Relaxed point defects in Cu2CdSiTe2Se2 (C2)

Each is one defect in a periodic cell, named by the atoms that it adds and removes. Nearby atoms may have rearranged, and its site needn't be the most stable one. Unless it was free, the lattice is the bulk crystal's, which may come from another functional.

One interstitial Cd atom (Cd7Cu12Se12Si6Te12, charge +2), relaxed in r2SCAN+rVV10:
49
Lattice="-3.6326 8.883 -5.3158 3.6326 8.883 5.3158 5.3828 0 -10.5085" pbc="T T T"
Cd 1.748 8.862 -15.767
Se 2.303 7.286 -13.693
Cu 2.953 8.869 -12.025
Te 1.184 10.539 -11.286
Cd 5.326 11.735 -10.506
Te 3.356 7.539 -9.893
Te 3.279 13.506 -9.802
Cu 1.606 5.938 -9.105
Cu 1.484 11.849 -9.129
Se 5.99 4.334 -8.377
Se -0.435 7.31 -8.448
Se 5.9 10.258 -8.384
Si 4.094 3.114 -7.892
Si 4.044 8.967 -7.934
Si 4.005 14.998 -7.906
Se 2.039 10.093 -7.587
Se 2.225 4.374 -7.289
Cu 6.559 5.898 -6.659
Cu 0.212 8.803 -6.701
Cu 6.641 11.763 -6.676
Te 4.781 7.584 -5.965
Te -1.522 10.53 -6.016
Te 4.802 13.447 -6.019
Cd 2.726 11.461 -5.57
Cd 2.698 17.725 -5.306
Cd 2.719 5.901 -5.126
Te 0.578 7.578 -4.52
Te 6.894 10.558 -4.468
Te 0.583 13.525 -4.513
Cu 5.137 8.859 -3.785
Cu -1.179 11.807 -3.842
Cu -1.185 5.917 -3.749
Cd 3.269 13.204 -3.399
Se 3.271 4.311 -3.089
Se 3.256 10.248 -3.143
Si 1.357 3.111 -2.615
Si 1.326 9.034 -2.603
Si 1.202 15.087 -2.554
Se -0.555 4.304 -2.121
Se 5.737 7.301 -2.068
Se -0.56 10.257 -2.129
Cu 3.91 5.889 -1.401
Cu 3.919 11.813 -1.309
Te 2.123 7.578 -0.698
Te 2.026 13.558 -0.637
Cd 0.066 5.792 -0.021
Te 4.213 10.503 0.81
Cu 2.359 8.876 1.471
Se 2.959 7.392 3.243

One interstitial Cd atom (Cd7Cu12Se12Si6Te12, charge +1, atomic moments summing to 0.6 μB), relaxed in r2SCAN+rVV10:
49
Lattice="-3.6326 8.883 -5.3158 3.6326 8.883 5.3158 5.3828 0 -10.5085" pbc="T T T"
Se 2.322 7.338 -13.75
Cu 2.97 8.86 -12.036
Te 1.184 10.503 -11.279
Cd 5.358 0.029 -10.477
Cd 5.311 11.734 -10.513
Te 3.355 7.548 -9.885
Te 3.262 13.505 -9.83
Cu 1.609 5.936 -9.118
Cu 1.489 11.831 -9.134
Se 6.002 4.312 -8.366
Se -0.442 7.312 -8.438
Se 5.905 10.26 -8.391
Si 4.047 15.015 -7.965
Si 4.045 8.978 -7.928
Si 4.096 3.127 -7.846
Se 2.057 10.12 -7.544
Se 2.249 4.391 -7.272
Cu 6.55 5.906 -6.672
Cu 0.214 8.81 -6.702
Cu 6.591 11.785 -6.678
Te 4.789 13.51 -6.081
Te 4.797 7.607 -5.959
Te -1.515 10.547 -6.022
Cd 2.751 11.498 -5.514
Cd 2.683 17.695 -5.299
Cd 2.749 5.905 -5.133
Te 0.578 7.547 -4.534
Te 6.877 10.593 -4.45
Te 0.539 13.543 -4.524
Cu -1.196 5.912 -3.751
Cu 5.108 8.888 -3.772
Cu -1.165 11.79 -3.833
Cd 3.289 13.182 -3.404
Se 3.284 4.306 -3.093
Se 3.205 10.202 -3.093
Si 1.356 3.12 -2.62
Si 1.319 8.96 -2.582
Si 1.202 15.06 -2.556
Se -0.57 4.297 -2.12
Se 5.762 7.305 -2.099
Se -0.548 10.234 -2.13
Cu 3.943 5.892 -1.423
Cu 3.925 11.818 -1.305
Te 2.11 7.522 -0.671
Te 2.01 13.545 -0.622
Cd 0.051 5.759 0.005
Te 4.214 10.504 0.806
Cu 2.366 8.869 1.472
Se 2.968 7.39 3.248

One interstitial Si atom (Cd6Cu12Se12Si7Te12, charge +4), loosely relaxed in r2SCAN+rVV10:
49
Lattice="-3.6326 8.883 -5.3158 3.6326 8.883 5.3158 5.3828 0 -10.5085" pbc="T T T"
Se 2.406 7.336 -13.695
Cu 3.01 8.95 -12.014
Te 1.261 10.675 -11.326
Te 3.211 7.547 -9.899
Te 3.26 13.515 -9.887
Cu 1.289 5.903 -9.282
Cu 1.426 11.927 -9.108
Se 5.987 4.325 -8.466
Se -0.552 7.345 -8.52
Se 5.843 10.24 -8.419
Si 4.186 14.953 -8.076
Si 4.038 3.18 -7.951
Si 3.978 8.95 -7.923
Se 2.128 4.408 -7.497
Se 2.083 10.216 -7.54
Cu 6.577 5.875 -6.758
Cu 0.36 8.851 -6.659
Cu 6.777 11.572 -6.702
Te -1.512 10.467 -6.086
Te 4.715 13.316 -6.099
Te 4.77 7.51 -5.995
Cd 2.693 0.373 -5.267
Cd 2.694 5.774 -5.26
Cd 2.691 11.294 -5.262
Si 2.694 14.824 -5.26
Te 0.615 7.508 -4.527
Te 6.899 10.465 -4.439
Te 0.673 13.315 -4.418
Cu 5.024 8.852 -3.863
Cu -1.189 5.871 -3.761
Cu -1.385 11.57 -3.819
Se 3.263 4.411 -3.021
Se 3.302 10.217 -2.985
Si 1.353 3.178 -2.577
Si 1.409 8.949 -2.601
Si 1.205 14.953 -2.444
Se -0.594 4.324 -2.055
Se -0.454 10.239 -2.101
Se 5.938 7.342 -2.004
Cu 3.962 11.925 -1.416
Cu 4.098 5.905 -1.228
Te 2.177 7.553 -0.621
Te 2.132 13.515 -0.635
Cd 0.004 5.891 -0.007
Cd 0.005 11.802 -0.007
Cd 0.004 17.688 -0.008
Te 4.135 10.667 0.8
Cu 2.38 8.954 1.498
Se 2.984 7.336 3.174

One interstitial Si atom (Cd6Cu12Se12Si7Te12, charge +1, atomic moments summing to 0.6 μB), relaxed in r2SCAN+rVV10:
49
Lattice="-3.6326 8.883 -5.3158 3.6326 8.883 5.3158 5.3828 0 -10.5085" pbc="T T T"
Se 2.313 7.349 -13.754
Cu 2.964 8.827 -12.004
Te 1.193 10.515 -11.288
Cd 5.32 11.649 -10.467
Te 3.325 7.537 -9.829
Te 3.304 13.496 -9.837
Cu 1.445 5.969 -9.076
Cu 1.511 11.828 -9.142
Se 5.983 4.317 -8.356
Se -0.346 7.491 -8.418
Se 5.986 10.198 -8.365
Si 4.103 3.082 -7.894
Si 4.083 8.983 -7.886
Si 4.067 14.99 -7.947
Se 2.182 10.235 -7.462
Se 2.251 4.381 -7.3
Cu 6.721 5.914 -6.707
Cu 0.308 8.968 -6.671
Cu 6.594 11.795 -6.674
Te 4.879 7.545 -5.969
Te -1.584 10.526 -6.05
Te 4.802 13.516 -6.031
Cd 2.665 11.622 -5.316
Cd 2.694 17.709 -5.332
Cd 2.758 5.932 -5.152
Te 0.588 7.569 -4.559
Te 0.493 13.403 -4.625
Te 6.905 10.533 -4.485
Cu 5.134 8.834 -3.775
Cu -1.258 11.738 -3.838
Cu -1.191 5.946 -3.745
Si 3.379 13.284 -3.25
Se 3.271 4.291 -3.149
Se 3.231 10.129 -3.074
Si 1.347 3.108 -2.661
Si 1.525 14.828 -2.722
Si 1.323 8.938 -2.576
Se -0.563 4.306 -2.134
Se 5.771 7.262 -2.084
Se -0.553 10.21 -2.126
Cu 3.923 5.852 -1.458
Cu 3.825 11.898 -1.395
Te 2.119 7.495 -0.675
Te 1.996 13.495 -0.55
Cd 0.03 5.766 0.008
Te 4.221 10.523 0.735
Cu 2.472 8.813 1.477
Se 3.209 7.221 3.102
Cd 3.578 8.773 5.205

Se in place of one Cu atom (Cd6Cu11Se13Si6Te12, charge +3), loosely relaxed in r2SCAN+rVV10:
48
Lattice="-3.6326 8.883 -5.3158 3.6326 8.883 5.3158 5.3828 0 -10.5085" pbc="T T T"
Se 2.356 7.243 -13.699
Cu 2.992 8.797 -12.01
Te 1.289 10.61 -11.379
Cd -0.815 8.876 -10.642
Te 3.217 7.527 -9.824
Te 3.32 13.47 -9.775
Cu 1.452 5.853 -9.064
Cu 1.515 11.807 -9.117
Se -0.438 7.239 -8.537
Se 5.55 4.901 -8.387
Se 5.956 10.215 -8.395
Si 3.986 3.194 -7.927
Si 4.054 8.984 -7.913
Si 4.083 14.912 -7.865
Se 2.101 10.157 -7.492
Se 2.058 4.323 -7.349
Cu 0.218 8.76 -6.844
Cu 6.501 11.744 -6.629
Cu 6.599 6.065 -6.485
Te -1.379 10.586 -6.066
Te 4.762 7.683 -5.858
Te 4.708 13.416 -5.909
Cd 2.717 5.843 -5.273
Cd -3.431 8.85 -5.305
Cd 2.638 11.574 -5.332
Te 0.608 7.527 -4.603
Te 7.006 10.493 -4.484
Te 0.503 13.418 -4.534
Cu -1.167 5.848 -3.836
Cu 5.23 8.858 -3.638
Se 3.266 4.274 -3.213
Se 3.305 10.228 -3.149
Se -1.428 12.324 -3.093
Si 1.373 3.015 -2.682
Si 1.486 8.902 -2.675
Si 1.294 14.955 -2.607
Se -0.625 4.165 -2.234
Se 5.783 7.221 -1.995
Se -0.386 10.022 -1.977
Cu 3.894 5.794 -1.501
Cu 3.839 11.796 -1.424
Te 2.178 7.497 -0.7
Te 2.092 13.499 -0.725
Cd -0.115 5.958 -0.434
Cd 0.036 11.741 0.009
Te 4.268 10.47 0.697
Cu 2.443 8.855 1.466
Se 3.083 7.351 3.224

Se in place of one Cu atom (Cd6Cu11Se13Si6Te12, charge +1), loosely relaxed in r2SCAN+rVV10:
48
Lattice="-3.6326 8.883 -5.3158 3.6326 8.883 5.3158 5.3828 0 -10.5085" pbc="T T T"
Se 2.326 7.24 -13.728
Cu 2.97 8.758 -12.015
Te 1.291 10.588 -11.389
Cd -0.828 8.877 -10.618
Cd 5.455 11.833 -10.393
Te 3.231 7.523 -9.804
Te 3.277 13.494 -9.789
Cu 1.448 5.833 -9.128
Cu 1.498 11.787 -9.141
Se -0.43 7.222 -8.542
Se 5.638 4.817 -8.375
Se 5.965 10.193 -8.364
Si 4.023 3.189 -7.934
Si 4.04 9.007 -7.901
Si 4.046 14.933 -7.881
Se 2.082 10.172 -7.474
Se 2.078 4.298 -7.403
Cu 0.17 8.791 -6.849
Cu 6.534 11.756 -6.635
Cu 6.588 6.081 -6.511
Te -1.432 10.606 -6.103
Te 4.718 13.42 -5.964
Te 4.734 7.667 -5.879
Cd 2.681 5.851 -5.334
Cd -3.463 8.874 -5.316
Cd 2.641 11.624 -5.348
Te 0.582 7.562 -4.606
Te 6.991 10.501 -4.476
Te 0.468 13.402 -4.512
Cu -1.171 5.873 -3.837
Cu 5.173 8.879 -3.671
Se 3.251 4.295 -3.243
Se 3.278 10.262 -3.162
Se -1.278 12.174 -2.946
Si 1.367 3.044 -2.72
Si 1.493 8.906 -2.675
Si 1.297 14.961 -2.605
Se -0.597 4.202 -2.229
Se 5.774 7.247 -2.011
Se -0.341 9.962 -1.815
Cu 3.902 5.804 -1.529
Cu 3.862 11.786 -1.428
Te 2.194 7.48 -0.717
Te 2.133 13.505 -0.729
Cd -0.076 5.918 -0.329
Te 4.243 10.471 0.691
Cu 2.447 8.826 1.45
Se 3.082 7.345 3.22

Se in place of one Cd atom (Cd5Cu12Se13Si6Te12, charge +1, atomic moments summing to 0.7 μB), loosely relaxed in r2SCAN+rVV10:
48
Lattice="-3.6326 8.883 -5.3158 3.6326 8.883 5.3158 5.3828 0 -10.5085" pbc="T T T"
Se 2.299 7.237 -13.705
Cu 2.916 8.852 -12.04
Te 1.118 10.474 -11.227
Te 3.316 7.703 -9.785
Te 3.275 13.449 -9.786
Cu 1.606 5.916 -9.103
Cu 1.465 11.8 -9.075
Se -0.319 7.243 -8.44
Se 5.988 10.265 -8.368
Se 5.927 4.266 -8.297
Si 4.022 14.912 -7.863
Si 4.06 3.068 -7.84
Si 4.098 9.089 -7.782
Se 2.162 4.313 -7.381
Se 2.133 10.234 -7.364
Cu 6.612 5.834 -6.662
Cu 0.253 8.842 -6.737
Cu 6.66 11.809 -6.66
Te -1.536 10.515 -6.038
Te 4.834 7.543 -5.944
Te 4.843 13.475 -5.948
Cd 2.698 5.833 -5.26
Cd 2.697 11.802 -5.251
Cd 2.695 17.568 -5.259
Te 0.564 7.539 -4.568
Te 0.546 13.473 -4.568
Te 6.938 10.52 -4.473
Cu -1.217 5.827 -3.872
Cu 5.151 8.844 -3.779
Cu -1.277 11.809 -3.847
Se 3.229 4.312 -3.136
Se 3.266 10.225 -3.144
Si 1.34 3.053 -2.675
Si 1.298 9.085 -2.725
Si 1.374 14.913 -2.659
Se -0.536 4.245 -2.238
Se 5.715 7.24 -2.078
Se -0.597 10.257 -2.145
Cu 3.79 5.914 -1.412
Cu 3.927 11.799 -1.439
Te 2.078 7.698 -0.713
Te 2.115 13.448 -0.742
Se -0.022 6.322 -0.108
Cd 0.005 11.753 -0.007
Cd 0.009 17.665 0.004
Te 4.274 10.464 0.712
Cu 2.474 8.854 1.541
Se 3.105 7.243 3.198

Se in place of one Si atom (Cd6Cu12Se13Si5Te12, charge +2), relaxed in r2SCAN+rVV10:
48
Lattice="-3.6326 8.883 -5.3158 3.6326 8.883 5.3158 5.3828 0 -10.5085" pbc="T T T"
Se 2.324 7.276 -13.716
Cu 3.027 8.769 -11.984
Te 1.31 10.461 -11.225
Cd 5.346 11.74 -10.512
Cd 5.377 17.73 -10.473
Te 3.272 7.526 -9.786
Te 3.288 13.503 -9.791
Cu 1.403 5.915 -9.088
Cu 1.505 11.778 -9.093
Se -0.403 7.347 -8.458
Se 6.308 4.381 -8.406
Se 5.946 10.237 -8.402
Se 4.04 3.277 -7.883
Si 4.04 9.035 -7.882
Si 4.04 14.963 -7.88
Se 1.769 4.381 -7.357
Se 2.133 10.237 -7.362
Cu 6.674 5.914 -6.672
Cu 0.262 8.86 -6.723
Cu 6.577 11.776 -6.67
Te 4.806 7.526 -5.976
Te -1.522 10.532 -6.024
Te 4.793 13.501 -5.969
Cd 2.642 5.797 -5.272
Cd 2.733 11.739 -5.251
Cd 2.701 17.733 -5.291
Te 0.587 7.552 -4.556
Te 0.665 13.54 -4.596
Te 6.768 10.459 -4.539
Cu -0.99 11.797 -3.867
Cu -1.18 5.884 -3.782
Cu 5.049 8.77 -3.778
Se 3.265 4.304 -3.155
Se 3.233 10.22 -3.125
Si 1.347 3.105 -2.628
Si 1.346 8.979 -2.628
Si 1.347 14.991 -2.629
Se -0.569 4.304 -2.1
Se -0.54 10.22 -2.128
Se 5.756 7.278 -2.048
Cu 3.878 5.883 -1.472
Cu 3.684 11.798 -1.388
Te 2.11 7.552 -0.7
Te 2.03 13.543 -0.659
Cd 0.053 5.797 0.017
Te 4.216 10.532 0.768
Cu 2.434 8.859 1.468
Se 3.098 7.345 3.203

Se in place of one Si atom (Cd6Cu12Se13Si5Te12, charge +1, atomic moments summing to 0.8 μB), relaxed in r2SCAN+rVV10:
48
Lattice="-3.6326 8.883 -5.3158 3.6326 8.883 5.3158 5.3828 0 -10.5085" pbc="T T T"
Se 2.316 7.28 -13.711
Cu 3.022 8.767 -11.971
Te 1.298 10.462 -11.225
Cd 5.317 11.741 -10.513
Cd 5.38 17.737 -10.471
Te 3.279 7.509 -9.779
Te 3.268 13.506 -9.787
Cu 1.385 5.917 -9.088
Cu 1.5 11.768 -9.082
Se -0.413 7.36 -8.458
Se 6.336 4.382 -8.414
Se 5.939 10.232 -8.41
Se 4.039 3.309 -7.883
Si 4.038 9.025 -7.881
Si 4.039 14.964 -7.881
Se 2.138 10.232 -7.353
Se 1.741 4.382 -7.349
Cu 6.693 5.916 -6.673
Cu 0.26 8.86 -6.72
Cu 6.58 11.767 -6.68
Te 4.799 7.509 -5.984
Te -1.523 10.536 -6.025
Te 4.813 13.505 -5.975
Cd 2.63 5.796 -5.285
Cd 2.761 11.741 -5.25
Cd 2.699 17.74 -5.294
Te 0.572 7.551 -4.553
Te 0.701 13.535 -4.587
Te 6.781 10.459 -4.539
Cu -0.967 11.789 -3.873
Cu -1.199 5.877 -3.791
Cu 5.054 8.769 -3.791
Se 3.264 4.308 -3.155
Se 3.232 10.211 -3.122
Si 1.348 3.116 -2.628
Si 1.347 8.978 -2.628
Si 1.348 15 -2.628
Se -0.567 4.308 -2.1
Se 5.762 7.282 -2.053
Se -0.538 10.21 -2.131
Cu 3.896 5.877 -1.462
Cu 3.661 11.789 -1.38
Te 2.125 7.551 -0.704
Te 1.995 13.538 -0.667
Cd 0.066 5.797 0.03
Te 4.217 10.536 0.772
Cu 2.434 8.86 1.464
Se 3.107 7.359 3.202

Te in place of one Cu atom (Cd6Cu11Se12Si6Te13, charge +3), loosely relaxed in r2SCAN+rVV10:
48
Lattice="-3.6326 8.883 -5.3158 3.6326 8.883 5.3158 5.3828 0 -10.5085" pbc="T T T"
Se 2.326 7.234 -13.758
Cu 2.996 8.747 -12.066
Te 1.359 10.67 -11.482
Cd -0.728 8.909 -10.613
Cd 5.44 11.764 -10.372
Te 3.121 7.577 -9.812
Te 3.266 13.462 -9.772
Cu 1.489 11.727 -9.144
Cu 1.382 5.853 -9.037
Se 5.299 4.95 -8.613
Se -0.409 7.338 -8.447
Se 5.987 10.165 -8.359
Si 3.861 3.229 -7.932
Si 4.073 8.96 -7.899
Si 4.053 14.943 -7.88
Se 2.167 10.186 -7.425
Se 1.962 4.321 -7.296
Cu 6.647 5.75 -6.753
Cu 0.291 8.83 -6.708
Cu 6.478 11.742 -6.638
Te -1.455 10.577 -5.998
Te 4.878 7.539 -5.917
Te 4.758 13.475 -5.927
Cd -3.549 8.852 -5.321
Cd 2.77 11.596 -5.292
Cd 2.74 5.832 -5.245
Te 0.684 13.47 -4.566
Te 0.63 7.517 -4.544
Te 6.934 10.522 -4.484
Cu -1.16 5.854 -3.834
Cu 5.214 8.796 -3.722
Se 3.293 4.259 -3.17
Se 3.339 10.185 -3.138
Te -1.527 12.36 -3.053
Si 1.375 3.063 -2.654
Si 1.511 8.905 -2.631
Si 1.347 14.99 -2.595
Se -0.643 4.153 -2.234
Se 5.81 7.287 -1.979
Se -0.358 10.003 -1.882
Cu 3.984 5.808 -1.467
Cu 3.796 11.74 -1.376
Cd -0.234 6.189 -0.671
Te 2.213 7.464 -0.695
Te 2.082 13.491 -0.718
Te 4.313 10.445 0.756
Cu 2.477 8.817 1.461
Se 3.072 7.292 3.207

Te in place of one Cu atom (Cd6Cu11Se12Si6Te13, charge +1), loosely relaxed in r2SCAN+rVV10:
48
Lattice="-3.6326 8.883 -5.3158 3.6326 8.883 5.3158 5.3828 0 -10.5085" pbc="T T T"
Se 2.332 7.262 -13.741
Cu 2.951 8.73 -11.993
Te 1.338 10.664 -11.438
Cd -0.773 8.908 -10.621
Cd 5.447 11.875 -10.368
Te 3.185 7.524 -9.774
Te 3.272 13.525 -9.746
Cu 1.489 11.792 -9.152
Cu 1.429 5.813 -9.083
Se -0.432 7.234 -8.555
Se 5.509 4.913 -8.412
Se 5.989 10.186 -8.381
Si 3.961 3.251 -7.962
Si 4.054 9.018 -7.902
Si 4.061 14.959 -7.854
Se 2.099 10.191 -7.476
Se 2.003 4.273 -7.364
Cu 0.201 8.79 -6.866
Cu 6.542 11.746 -6.653
Cu 6.609 6.061 -6.512
Te -1.416 10.597 -6.147
Te 4.759 13.432 -5.956
Te 4.756 7.689 -5.87
Cd 2.692 5.876 -5.361
Cd 2.665 11.649 -5.356
Cd -3.459 8.893 -5.342
Te 0.579 7.564 -4.617
Te 6.994 10.516 -4.483
Te 0.489 13.366 -4.506
Cu -1.169 5.879 -3.836
Cu 5.203 8.877 -3.647
Se 3.259 4.315 -3.265
Se 3.288 10.25 -3.186
Si 1.384 3.053 -2.75
Te -1.473 12.003 -2.825
Si 1.528 8.875 -2.688
Si 1.297 14.952 -2.637
Se -0.59 4.193 -2.249
Se 5.792 7.261 -1.975
Se -0.269 9.829 -1.67
Cu 3.952 5.746 -1.486
Cu 3.772 11.763 -1.431
Te 2.24 7.445 -0.735
Te 2.107 13.523 -0.731
Cd -0.1 5.986 -0.406
Te 4.264 10.459 0.669
Cu 2.464 8.804 1.432
Se 3.085 7.332 3.212

Te in place of one Cu atom (Cd6Cu11Se12Si6Te13, charge +2, atomic moments summing to 0.7 μB), loosely relaxed in r2SCAN+rVV10:
48
Lattice="-3.6326 8.883 -5.3158 3.6326 8.883 5.3158 5.3828 0 -10.5085" pbc="T T T"
Se 2.327 7.239 -13.756
Cu 2.987 8.75 -12.061
Te 1.349 10.676 -11.474
Cd -0.737 8.902 -10.6
Cd 5.441 11.77 -10.361
Te 3.13 7.581 -9.809
Te 3.271 13.469 -9.743
Cu 1.41 5.836 -9.058
Cu 1.486 11.73 -9.143
Se 5.298 4.969 -8.589
Se -0.402 7.295 -8.472
Se 5.988 10.159 -8.352
Si 3.878 3.23 -7.951
Si 4.064 8.972 -7.894
Si 4.053 14.95 -7.863
Se 2.138 10.174 -7.427
Se 1.96 4.294 -7.326
Cu 6.679 5.775 -6.716
Cu 0.235 8.825 -6.743
Cu 6.504 11.738 -6.636
Te -1.434 10.603 -6.015
Te 4.861 7.555 -5.918
Te 4.764 13.455 -5.939
Cd 2.727 5.827 -5.285
Cd -3.501 8.876 -5.323
Cd 2.747 11.605 -5.31
Te 0.62 7.53 -4.563
Te 0.638 13.451 -4.553
Te 6.959 10.506 -4.484
Cu -1.158 5.859 -3.834
Cu 5.212 8.803 -3.72
Se 3.288 4.275 -3.189
Se 3.337 10.203 -3.151
Te -1.538 12.367 -2.943
Si 1.391 3.049 -2.667
Si 1.514 8.915 -2.651
Si 1.343 14.98 -2.602
Se -0.622 4.151 -2.247
Se 5.805 7.283 -1.974
Se -0.351 9.987 -1.869
Cu 3.965 5.802 -1.461
Cu 3.792 11.731 -1.372
Te 2.21 7.475 -0.71
Te 2.084 13.487 -0.715
Cd -0.225 6.168 -0.65
Te 4.305 10.441 0.745
Cu 2.477 8.81 1.459
Se 3.088 7.311 3.218

Te in place of one Cd atom (Cd5Cu12Se12Si6Te13, charge +2), relaxed in r2SCAN+rVV10:
48
Lattice="-3.6326 8.883 -5.3158 3.6326 8.883 5.3158 5.3828 0 -10.5085" pbc="T T T"
Se 2.289 7.299 -13.689
Cu 2.925 8.858 -11.978
Te 1.145 10.516 -11.217
Te 3.264 7.61 -9.808
Te 3.292 13.46 -9.754
Cu 1.49 5.927 -9.109
Cu 1.473 11.817 -9.042
Se -0.361 7.302 -8.422
Se 5.99 10.256 -8.38
Se 6.019 4.25 -8.134
Si 4.032 14.947 -7.863
Si 4.02 3.078 -7.839
Si 4.107 9.049 -7.839
Se 2.146 4.343 -7.395
Se 2.142 10.199 -7.415
Cu 0.254 8.877 -6.716
Cu 6.599 11.828 -6.674
Cu 6.671 5.92 -6.58
Te -1.544 10.552 -6.028
Te 4.821 7.557 -5.947
Te 4.792 13.48 -5.949
Cd 2.697 5.845 -5.261
Cd 2.697 11.729 -5.26
Cd 2.699 17.621 -5.261
Te 0.574 7.554 -4.569
Te 0.601 13.48 -4.576
Te 6.936 10.549 -4.489
Cu -1.278 5.921 -3.939
Cu 5.136 8.877 -3.795
Cu -1.203 11.83 -3.844
Se 3.246 4.342 -3.127
Se 3.248 10.2 -3.102
Si 1.375 3.076 -2.682
Si 1.285 9.048 -2.679
Si 1.362 14.944 -2.659
Se -0.625 4.245 -2.391
Se 5.754 7.299 -2.094
Se -0.598 10.254 -2.139
Cu 3.92 11.819 -1.477
Cu 3.899 5.927 -1.413
Te 2.103 13.463 -0.765
Te 2.129 7.614 -0.707
Te 0.008 5.67 -0.014
Cd 0.006 11.758 -0.007
Cd 0.006 17.683 -0.004
Te 4.25 10.512 0.697
Cu 2.468 8.857 1.469
Se 3.108 7.297 3.175

Te in place of one Cd atom (Cd5Cu12Se12Si6Te13, charge +1, atomic moments summing to 0.7 μB), relaxed in r2SCAN+rVV10:
48
Lattice="-3.6326 8.883 -5.3158 3.6326 8.883 5.3158 5.3828 0 -10.5085" pbc="T T T"
Se 2.283 7.331 -13.648
Cu 2.991 8.859 -11.901
Te 1.148 10.465 -11.167
Cd 5.371 11.734 -10.512
Cd 5.383 17.665 -10.499
Te 3.404 7.562 -9.78
Te 3.296 13.48 -9.752
Cu 1.574 5.986 -9.055
Cu 1.456 11.848 -9.044
Se -0.341 7.295 -8.402
Se 5.946 10.272 -8.35
Se 6.011 4.26 -8.054
Si 4.043 9.054 -7.856
Si 4.052 3.064 -7.774
Si 4.037 14.947 -7.849
Se 2.159 4.329 -7.371
Se 2.122 10.261 -7.379
Cu 0.233 8.918 -6.731
Cu 6.57 11.857 -6.657
Cu 6.677 6.004 -6.543
Te -1.58 10.563 -6.037
Te 4.796 7.601 -5.933
Te 4.808 13.535 -5.901
Cd 2.7 5.856 -5.263
Cd 2.718 17.557 -5.268
Cd 2.714 11.761 -5.241
Te 0.576 7.579 -4.587
Te 0.601 13.517 -4.608
Te 6.97 10.579 -4.474
Cu -1.31 5.991 -3.982
Cu -1.193 11.865 -3.853
Cu 5.153 8.93 -3.795
Se 3.208 4.338 -3.134
Se 3.24 10.218 -3.103
Si 1.347 3.015 -2.76
Si 1.294 9.035 -2.662
Si 1.36 14.953 -2.672
Se -0.642 4.206 -2.512
Se -0.586 10.262 -2.163
Se 5.748 7.301 -2.125
Cu 3.915 11.836 -1.47
Cu 3.858 5.985 -1.444
Te 2.073 13.468 -0.771
Te 2.015 7.565 -0.702
Te 0.185 5.214 -0.154
Te 4.248 10.422 0.63
Cu 2.393 8.87 1.444
Se 3.114 7.327 3.158

Te in place of one Si atom (Cd6Cu12Se12Si5Te13, charge +2), relaxed in r2SCAN+rVV10:
48
Lattice="-3.6326 8.883 -5.3158 3.6326 8.883 5.3158 5.3828 0 -10.5085" pbc="T T T"
Se 2.318 7.289 -13.699
Cu 3.055 8.738 -11.947
Te 1.327 10.416 -11.172
Cd 5.331 11.737 -10.51
Te 3.275 7.479 -9.758
Te 3.274 13.5 -9.787
Cu 1.363 5.914 -9.092
Cu 1.513 11.769 -9.06
Se 6.441 4.418 -8.456
Se -0.421 7.371 -8.463
Se 5.936 10.219 -8.418
Te 4.039 3.342 -7.88
Si 4.039 9.017 -7.882
Si 4.039 14.97 -7.882
Se 1.636 4.417 -7.308
Se 2.143 10.22 -7.345
Cu 6.712 5.914 -6.671
Cu 0.264 8.858 -6.724
Cu 6.564 11.768 -6.705
Te 4.801 7.48 -6.003
Te -1.511 10.54 -6.034
Te 4.805 13.501 -5.978
Cd -3.604 8.849 -5.275
Cd 2.749 11.738 -5.254
Cd 2.614 5.826 -5.243
Te 6.751 10.414 -4.593
Te 0.699 13.563 -4.609
Te 0.558 7.567 -4.545
Cu -0.904 11.765 -3.888
Cu -1.193 5.888 -3.76
Cu 5.021 8.737 -3.813
Se 3.268 4.302 -3.163
Se 3.234 10.213 -3.136
Si 1.348 3.118 -2.628
Si 1.348 8.985 -2.627
Si 1.348 15.011 -2.627
Se -0.573 4.301 -2.091
Se 5.761 7.289 -2.063
Se -0.539 10.212 -2.118
Cu 3.891 5.886 -1.493
Cu 3.597 11.765 -1.365
Te 2.141 7.566 -0.711
Te 1.997 13.563 -0.645
Cd 0.082 5.827 -0.013
Cd 6.301 8.852 0.02
Te 4.206 10.539 0.779
Cu 2.432 8.857 1.469
Se 3.115 7.37 3.207

Te in place of one Si atom (Cd6Cu12Se12Si5Te13, charge +1, atomic moments summing to 0.8 μB), relaxed in r2SCAN+rVV10:
48
Lattice="-3.6326 8.883 -5.3158 3.6326 8.883 5.3158 5.3828 0 -10.5085" pbc="T T T"
Se 2.309 7.296 -13.699
Cu 3.04 8.745 -11.942
Te 1.303 10.433 -11.19
Cd 5.279 11.729 -10.506
Te 3.287 7.468 -9.761
Te 3.246 13.507 -9.782
Cu 1.36 5.915 -9.09
Cu 1.505 11.759 -9.054
Se 6.491 4.42 -8.472
Se -0.425 7.376 -8.459
Se 5.928 10.215 -8.422
Te 4.039 3.425 -7.882
Si 4.039 9 -7.881
Si 4.04 14.968 -7.882
Se 1.586 4.42 -7.291
Se 2.151 10.216 -7.343
Cu 6.716 5.915 -6.673
Cu 0.263 8.859 -6.722
Cu 6.572 11.758 -6.711
Te 4.789 7.468 -6
Te -1.509 10.545 -6.034
Te 4.833 13.508 -5.981
Cd 2.597 5.813 -5.264
Cd -3.607 8.86 -5.279
Cd 2.801 11.729 -5.257
Te 6.774 10.434 -4.574
Te 0.76 13.545 -4.61
Te 0.545 7.56 -4.546
Cu -0.866 11.754 -3.894
Cu -1.214 5.882 -3.773
Cu 5.037 8.747 -3.819
Se 3.266 4.309 -3.16
Se 3.23 10.2 -3.128
Si 1.348 3.127 -2.627
Si 1.348 8.974 -2.627
Si 1.348 15.006 -2.628
Se -0.57 4.307 -2.095
Se 5.771 7.297 -2.064
Se -0.535 10.198 -2.126
Cu 3.91 5.883 -1.48
Cu 3.561 11.755 -1.358
Te 2.15 7.559 -0.709
Te 1.936 13.546 -0.645
Cd 0.098 5.813 0.009
Cd 6.304 8.86 0.023
Te 4.205 10.545 0.78
Cu 2.434 8.858 1.466
Se 3.12 7.375 3.204
